Relaxed crystal structures

CsMgI3 (P63/mmc), relaxed in r2SCAN:
{"group": "P6_3/mmc", "cell": {"a": 8.301, "c": 7.046}, "sites": [["Cs", "2c", "1/3", "2/3", 0.25], ["Mg", "2a", 0, 0, 0], ["I", "6h", 0.8373, 0.6746, 0.25]]}
